Relaxed point defects in BeCdS2 (Pca21)

Each is one defect in a periodic cell, named by the atoms that it adds and removes. Nearby atoms may have rearranged, and its site needn't be the most stable one. Unless it was free, the lattice is the bulk crystal's, which may come from another functional.

P in place of one S atom (Be16Cd16PS31, charge +1), relaxed in r2SCAN+rVV10:
64
Lattice="6.3825 -7.682 0 -6.3825 -7.682 0 0 0 -12.3097" pbc="T T T"
Cd -3.851 -10.596 -12.281
Be -3.908 -6.75 -12.305
Be 2.477 -6.73 -12.303
Cd -0.649 -4.802 -12.294
Be -0.716 -0.976 -12.283
S -0.851 -8.823 -10.208
S -4.042 -6.49 -10.212
S 2.368 -6.477 -10.179
S -0.853 -1.199 -10.135
S -0.507 -12.132 -9.985
S -3.695 -10.796 -9.784
S 2.689 -10.82 -9.814
S -0.485 -4.539 -9.786
Be 1.462 -12.473 -9.379
Cd 4.761 -6.615 -9.41
Be -1.674 -10.516 -9.283
Cd 1.49 -8.672 -9.281
Cd -4.883 -8.644 -9.214
Cd -1.714 -6.669 -9.229
Be 1.534 -4.789 -9.223
Be -1.706 -2.913 -9.227
P 1.206 -12.736 -7.25
S -1.624 -10.246 -7.19
S 1.582 -5.062 -7.118
S -1.749 -2.777 -7.089
S -0.609 -13.901 -6.941
S 1.864 -8.368 -6.754
S -4.49 -8.539 -6.688
S -1.345 -6.926 -6.719
Be -2.443 -8.656 -6.163
Cd 0.647 -10.55 -6.147
Be 0.703 -6.692 -6.11
Cd -2.777 -4.963 -6.085
Cd 3.844 -4.633 -6.134
Cd 0.593 -2.967 -6.118
Be 3.576 -9.119 -6.004
Be -5.341 -6.878 -5.9
S -2.325 -8.894 -4.056
S 4.024 -8.899 -4.044
S 0.84 -6.502 -4.019
S 0.914 -14.24 -3.892
S 0.509 -10.833 -3.637
S -2.694 -4.565 -3.615
S 3.697 -4.57 -3.647
S 0.498 -3.156 -3.624
Be -1.504 -10.565 -3.082
Cd -1.491 -6.727 -3.05
Cd 4.897 -6.708 -3.092
Be 1.673 -4.822 -3.06
Be -1.508 -2.906 -3.052
Be 1.696 -12.481 -3.012
Cd -4.609 -8.761 -2.981
Cd 1.668 -8.672 -3.023
S -1.568 -10.284 -1.004
S 1.664 -5.057 -0.969
S -1.532 -2.652 -0.962
S 1.66 -12.734 -0.949
S 4.509 -6.986 -0.588
S -1.87 -6.939 -0.566
S -5.062 -8.441 -0.52
S 1.32 -8.418 -0.539
Cd -0.704 -12.47 -0.155
Cd 2.529 -10.574 -0.009
Be -0.727 -8.621 -0.004

P in place of one S atom (Be16Cd16PS31, charge +3), loosely relaxed in r2SCAN+rVV10:
64
Lattice="6.3825 -7.682 0 -6.3825 -7.682 0 0 0 -12.3097" pbc="T T T"
Be -0.723 -0.935 -12.292
S -0.969 -8.757 -10.231
S 2.322 -6.419 -10.235
S -0.878 -1.149 -10.144
S -0.621 -12.064 -9.989
S 2.656 -10.642 -9.873
S -3.754 -10.762 -9.805
S -0.542 -4.501 -9.82
Be 1.312 -12.069 -9.483
Cd 4.682 -6.589 -9.441
Be -1.761 -10.452 -9.294
Cd 1.383 -8.544 -9.331
Be 1.489 -4.766 -9.252
Be -1.728 -2.868 -9.244
Cd -5.025 -8.774 -9.05
Cd -1.633 -6.627 -9.146
S -4.26 -6.226 -9.122
P 1.32 -13.054 -7.313
S -1.599 -10.295 -7.206
S 1.595 -5.118 -7.162
S -1.719 -2.774 -7.121
S -0.568 -14.012 -6.959
S 1.915 -8.393 -6.816
S -1.303 -6.99 -6.67
S -4.467 -8.668 -6.578
Cd 0.666 -10.514 -6.239
Cd 3.844 -4.679 -6.158
Be -2.409 -8.718 -6.103
Be 0.751 -6.741 -6.114
Cd 0.593 -3.093 -6.076
Be 3.617 -9.124 -6.02
Cd -2.549 -4.932 -6.029
Be -5.411 -7.079 -5.792
S 4.041 -8.919 -4.062
S -2.284 -8.91 -4.018
S 0.906 -6.53 -4.041
S 0.545 -10.89 -3.756
S -5.462 -6.616 -3.836
S 3.726 -4.59 -3.681
S -2.675 -4.585 -3.585
S 0.507 -3.19 -3.599
Be -1.469 -10.604 -3.122
Cd 1.681 -8.72 -3.058
Cd -1.406 -6.735 -3.074
Cd 4.879 -6.733 -3.09
Be 1.707 -4.843 -3.077
Be -1.495 -2.904 -3.052
Be 1.703 -12.5 -3.047
Cd -4.583 -8.835 -2.951
S -1.526 -10.294 -1.041
S 1.677 -5.045 -0.997
S -1.504 -2.614 -0.974
S 1.652 -12.685 -0.949
S 1.287 -8.397 -0.58
S 4.496 -6.979 -0.589
S -1.862 -6.896 -0.56
Be -3.869 -6.776 -0.514
S -5.025 -8.417 -0.422
Cd -0.731 -12.486 -0.175
Cd 2.563 -10.496 -0.084
Cd -3.796 -10.616 0
Be -0.747 -8.621 -0.039
Be 2.455 -6.719 -0.033
Cd -0.616 -4.752 -0.018

P in place of one S atom (Be16Cd16PS31, atomic moments summing to 0.6 μB), relaxed in r2SCAN+rVV10:
64
Lattice="6.3825 -7.682 0 -6.3825 -7.682 0 0 0 -12.3097" pbc="T T T"
Cd -0.658 -12.475 -12.304
Cd 2.525 -10.572 -12.305
Be 2.468 -6.749 -12.285
Cd -0.653 -4.807 -12.301
Be -0.712 -0.962 -12.294
S -0.871 -8.893 -10.22
S -4.028 -6.491 -10.203
S 2.32 -6.529 -10.153
S -0.832 -1.202 -10.182
S -0.506 -12.248 -9.8
S -3.695 -10.827 -9.827
S 2.685 -10.812 -9.796
S -0.509 -4.556 -9.8
Be 1.519 -12.495 -9.239
Be -1.686 -10.581 -9.238
Cd -4.879 -8.67 -9.222
Cd 1.399 -8.709 -9.157
Cd -1.698 -6.713 -9.227
Cd 4.675 -6.719 -9.212
Be 1.511 -4.801 -9.239
Be -1.678 -2.883 -9.223
S 1.541 -12.76 -7.145
S -1.665 -10.324 -7.142
S 1.55 -4.982 -7.142
S -1.643 -2.637 -7.121
S -4.508 -8.418 -6.722
P 1.904 -8.371 -6.655
S 5.069 -6.957 -6.707
S -1.343 -6.925 -6.723
Cd 0.704 -10.571 -6.254
Be -2.464 -8.64 -6.157
Be 0.702 -6.633 -6.196
Cd -2.546 -4.776 -6.155
Cd 3.873 -4.8 -6.158
Be 0.73 -14.42 -6.147
Be 3.96 -8.656 -6.066
Cd 0.661 -2.867 -6.137
S 0.838 -6.489 -4.061
S 0.851 -14.178 -4.035
S -2.345 -8.887 -4.046
S 4.069 -8.884 -3.973
S 0.509 -10.822 -3.708
S 3.699 -4.563 -3.653
S -2.685 -4.551 -3.646
S 0.512 -3.149 -3.634
Be 1.677 -12.479 -3.088
Be -1.504 -10.574 -3.102
Cd -4.675 -8.673 -3.07
Cd 1.698 -8.673 -3.087
Cd -1.497 -6.711 -3.082
Be 1.688 -4.819 -3.073
Cd 4.91 -6.69 -3.036
Be -1.499 -2.899 -3.045
S 1.653 -12.727 -0.988
S -1.526 -10.33 -1.002
S 1.662 -5.067 -0.973
S -1.53 -2.651 -0.953
S -5.055 -8.42 -0.566
S 1.322 -8.425 -0.579
S -1.866 -6.953 -0.578
S 4.515 -6.953 -0.535
Cd -3.843 -10.58 -0.022
Be -0.719 -8.645 -0.018
Be -3.906 -6.727 -0.005

P in place of one S atom (Be16Cd16PS31, charge +2, atomic moments summing to 0.6 μB), relaxed in r2SCAN+rVV10:
64
Lattice="6.3825 -7.682 0 -6.3825 -7.682 0 0 0 -12.3097" pbc="T T T"
S -0.911 -8.812 -10.219
S 2.376 -6.418 -10.239
S -0.82 -1.142 -10.2
S -0.568 -12.148 -9.852
S 2.701 -10.628 -9.901
S -3.715 -10.768 -9.828
S -0.516 -4.506 -9.847
Be 1.39 -12.05 -9.392
Cd 1.442 -8.524 -9.274
Be 1.516 -4.773 -9.264
Be -1.666 -2.838 -9.259
Be -1.729 -10.499 -9.244
Cd -1.521 -6.661 -9.151
Cd 4.673 -6.671 -9.217
S -4.175 -6.208 -9.064
Cd -5.001 -8.79 -9.042
P 1.627 -13.071 -7.21
S 1.556 -5.119 -7.177
S -1.665 -2.665 -7.161
S -1.617 -10.363 -7.148
S 1.893 -8.436 -6.771
S -1.315 -7.004 -6.661
S 5.103 -6.976 -6.728
S -4.513 -8.63 -6.581
Cd 0.742 -10.625 -6.324
Be 3.923 -8.668 -6.16
Cd 3.853 -4.823 -6.158
Be -2.438 -8.729 -6.09
Be 0.747 -6.773 -6.14
Cd -2.385 -4.795 -6.074
Cd 0.618 -3.078 -6.1
Be -5.656 -6.991 -6.009
S 4.035 -8.911 -4.065
S 0.898 -6.515 -4.051
S 0.846 -14.245 -3.973
S -2.314 -8.901 -3.998
S 0.525 -10.872 -3.799
S 3.707 -4.569 -3.668
S -2.684 -4.583 -3.622
S 0.491 -3.187 -3.615
Be 1.663 -12.497 -3.121
Be -1.476 -10.606 -3.125
Cd -4.663 -8.763 -3.071
Cd 1.69 -8.727 -3.117
Cd -1.42 -6.719 -3.101
Cd 4.852 -6.735 -3.088
Be 1.704 -4.828 -3.078
Be -1.516 -2.887 -3.081
S 1.646 -12.697 -1.001
S -1.483 -10.324 -1.021
S 1.68 -5.042 -0.993
S -1.51 -2.606 -0.994
S 1.306 -8.39 -0.613
S 4.519 -6.954 -0.582
S -1.849 -6.91 -0.564
Be -3.858 -6.779 -0.563
S -5.015 -8.421 -0.506
Cd -0.691 -12.493 -0.056
Cd 2.55 -10.508 -0.11
Cd -3.78 -10.6 -0.031
Be -0.715 -8.638 -0.038
Be 2.48 -6.72 -0.032
Cd -0.622 -4.744 -0.048
Be -0.71 -0.923 -0.012

P in place of one S atom (Be32Cd32PS63, charge -1), relaxed in r2SCAN+rVV10:
128
Lattice="0 7.682 -12.3097 0 7.682 12.3097 12.765 7.682 0" pbc="T T T"
S 2.355 8.869 -10.26
S 11.93 14.173 -10.197
S 5.884 10.809 -9.809
S 9.075 12.229 -9.81
Cd 1.5 6.737 -9.209
Cd 4.635 8.687 -9.174
Be 7.899 10.556 -9.241
Be 11.096 12.484 -9.241
P 1.503 10.262 -7.193
S 4.728 12.734 -7.152
S 7.911 10.306 -7.144
S 11.094 12.71 -7.14
S 1.868 6.903 -6.705
S 5.075 8.398 -6.705
S 8.227 14.609 -6.719
S 11.408 16.057 -6.705
Cd 0.646 4.767 -6.163
Be 3.918 6.715 -6.161
Be 0.711 8.629 -6.159
Be 7.095 8.623 -6.158
Cd 3.714 10.559 -6.204
Cd 10.219 10.56 -6.159
Cd 7.009 12.448 -6.158
Be 10.264 14.388 -6.158
S 4.032 14.16 -4.052
S 4.031 6.478 -4.041
S 0.829 8.862 -4.023
S 7.224 8.868 -4.042
S 10.396 14.158 -4.042
S 7.222 16.552 -4.049
S 0.486 4.541 -3.655
S 10.067 10.803 -3.652
S 0.479 12.225 -3.657
S 10.065 18.489 -3.66
S 3.691 10.817 -3.65
S 6.876 12.221 -3.65
Cd 1.693 6.691 -3.078
Cd 4.875 8.671 -3.099
Be 1.666 10.566 -3.089
Be 8.049 10.554 -3.081
Be 4.855 12.472 -3.081
Be 11.235 12.477 -3.088
Cd 1.684 14.353 -3.112
Cd 8.068 14.374 -3.071
Cd 4.884 16.337 -3.093
Cd 11.267 16.339 -3.077
Be 8.052 18.24 -3.09
Be 11.245 20.155 -3.084
S 1.654 2.63 -1.004
S 4.856 5.036 -0.995
S 1.66 10.317 -0.98
S 8.036 10.314 -0.981
S 4.85 12.726 -0.979
S 11.225 12.729 -0.995
S 8.031 17.999 -0.988
S 11.221 20.4 -0.979
S 1.321 6.942 -0.576
S 7.705 6.944 -0.572
S 4.511 8.409 -0.582
S 10.894 8.404 -0.582
S 1.32 14.618 -0.601
S 7.705 14.624 -0.568
S 4.522 16.093 -0.594
S 10.892 16.097 -0.572
Cd 2.537 4.79 -0.028
Be 5.661 6.723 -0.01
Be 2.47 8.631 -0.001
Be 8.858 8.632 0
Cd 5.717 10.562 -0.009
Cd 12.101 10.565 -0.028
Cd 2.532 12.475 -0.002
Cd 8.919 12.469 -0.002
Be 5.662 14.408 0.003
Be 12.045 14.407 -0.004
Be 2.476 16.302 -0.036
Be 8.852 16.318 -0.005
Cd 5.716 18.244 0.003
Cd 12.113 18.246 -0.011
Cd 8.911 20.152 -0.002
Be 12.049 22.084 -0.004
S 5.552 6.491 2.101
S 2.341 8.859 2.115
S 8.748 8.87 2.115
S 5.527 14.189 2.118
S 11.927 14.17 2.108
S 8.735 16.552 2.11
S 2.707 4.557 2.461
S 5.881 10.807 2.494
S 12.253 10.827 2.459
S 2.686 12.239 2.5
S 9.06 12.236 2.497
S 12.265 18.493 2.494
Be 1.527 2.878 3.052
Be 4.711 4.804 3.067
Cd 1.492 6.668 3.118
Cd 7.877 6.702 3.088
Cd 4.675 8.655 3.081
Cd 11.094 8.679 3.108
Be 1.521 10.559 3.062
Be 7.901 10.556 3.068
Be 4.709 12.483 3.061
Be 11.086 12.482 3.07
Cd 7.855 14.384 3.092
Cd 11.071 16.339 3.08
S 1.526 10.307 5.157
S 7.933 10.311 5.167
S 4.735 12.71 5.162
S 11.097 12.741 5.161
S 1.852 6.937 5.603
S 5.055 8.421 5.584
S 8.254 14.626 5.59
S 11.439 16.094 5.584
Cd 0.705 4.676 6.093
Be 3.898 6.718 6.136
Be 0.721 8.623 6.144
Be 7.1 8.634 6.144
Cd 3.836 10.569 6.137
Cd 10.275 10.575 6.135
Cd 7.049 12.465 6.14
Be 10.292 14.396 6.146
S 0.84 8.871 8.258
S 10.406 14.16 8.264
S 3.683 10.81 8.644
S 6.877 12.224 8.646
Be 1.663 10.558 9.217
Be 4.86 12.476 9.219
Cd 8.075 14.375 9.236
Cd 11.277 16.333 9.23
